Relaxed structures from a DFT study of the reaction NH3(g) → NH2* + H* (dissociative adsorption; NH2 goes to the In atom and H to the N atom) at two bonded surface atoms (bare In and bare N) on clean InN(10-10)

They can include metastable forms and reference structures, such as a clean host or a free molecule. Learned potentials proposed many of the starting structures, and made any amorphous part.

A slab (H19In48N49), relaxed in r2SCAN+rVV10 with the first 48 atoms held:
116
Lattice="14.1508 0 0 0 11.4112 0 0 0 25" pbc="T T F"
H 0 5.147 6
H 3.538 5.147 6
H 7.075 5.147 6
H 10.613 5.147 6
H 0 10.852 6
H 3.538 10.852 6
H 7.075 10.852 6
H 10.613 10.852 6
H 0 2.487 6.701
H 3.538 2.487 6.701
H 7.075 2.487 6.701
H 10.613 2.487 6.701
H 0 8.193 6.701
H 3.538 8.193 6.701
H 7.075 8.193 6.701
H 10.613 8.193 6.701
In 0 0 7.658
In 3.538 0 7.658
In 7.075 0 7.658
In 10.613 0 7.658
N 0 2.165 7.658
N 3.538 2.165 7.658
N 7.075 2.165 7.658
N 10.613 2.165 7.658
In 0 5.706 7.658
In 3.538 5.706 7.658
In 7.075 5.706 7.658
In 10.613 5.706 7.658
N 0 7.87 7.658
N 3.538 7.87 7.658
N 7.075 7.87 7.658
N 10.613 7.87 7.658
In 1.769 2.853 8.68
In 5.307 2.853 8.68
In 8.844 2.853 8.68
In 12.382 2.853 8.68
N 1.769 5.018 8.68
N 5.307 5.018 8.68
N 8.844 5.018 8.68
N 12.382 5.018 8.68
In 1.769 8.558 8.68
In 5.307 8.558 8.68
In 8.844 8.558 8.68
In 12.382 8.558 8.68
N 1.769 10.723 8.68
N 5.307 10.723 8.68
N 8.844 10.723 8.68
N 12.382 10.723 8.68
N 1.78 2.135 10.706
N 5.307 2.13 10.7
N 8.833 2.135 10.706
N 12.382 2.129 10.701
In 1.771 5.652 10.738
In 5.307 5.653 10.735
In 8.842 5.652 10.738
In 12.382 5.655 10.737
N 1.767 7.833 10.702
N 5.307 7.833 10.7
N 8.846 7.833 10.702
N 12.382 7.837 10.704
In 1.77 11.368 10.735
In 5.307 11.366 10.73
In 8.843 11.368 10.735
In 12.382 11.361 10.739
In 0.004 2.844 11.69
In 10.61 2.844 11.69
In 3.554 2.851 11.719
In 7.059 2.851 11.719
In 3.538 8.539 11.693
In 7.075 8.539 11.694
In 0.001 8.553 11.694
In 10.612 8.553 11.694
N 0 4.998 11.767
N 3.539 5.006 11.769
N 7.074 5.006 11.769
N 10.614 4.998 11.767
N 0.003 10.707 11.771
N 3.542 10.694 11.76
N 7.071 10.694 11.76
N 10.61 10.707 11.771
N 3.552 2.126 13.781
N 7.062 2.126 13.781
N 10.617 2.117 13.775
N 14.147 2.117 13.775
N 0.003 7.825 13.779
N 3.544 7.821 13.783
N 7.069 7.821 13.783
N 10.61 7.826 13.779
In 3.529 11.386 13.848
In 7.085 11.386 13.848
In 0.006 5.669 13.882
In 3.566 5.651 13.891
In 7.047 5.651 13.891
In 10.608 5.67 13.881
In 0.002 11.375 13.889
In 10.611 11.375 13.889
In 1.775 3.003 14.52
In 8.839 3.004 14.52
In 12.382 3.011 14.535
In 1.774 8.709 14.54
In 5.306 8.709 14.546
In 8.839 8.708 14.54
In 12.382 8.706 14.541
In 5.307 2.945 14.743
N 1.775 5.021 14.82
N 8.838 5.022 14.819
N 12.382 5.03 14.824
N 1.78 10.731 14.834
N 5.307 10.739 14.842
N 8.833 10.731 14.834
N 12.382 10.726 14.83
N 5.307 5.007 14.863
H 5.307 0.609 16.123
N 5.314 1.571 16.566
H 6.14 1.65 17.152
H 4.505 1.656 17.173
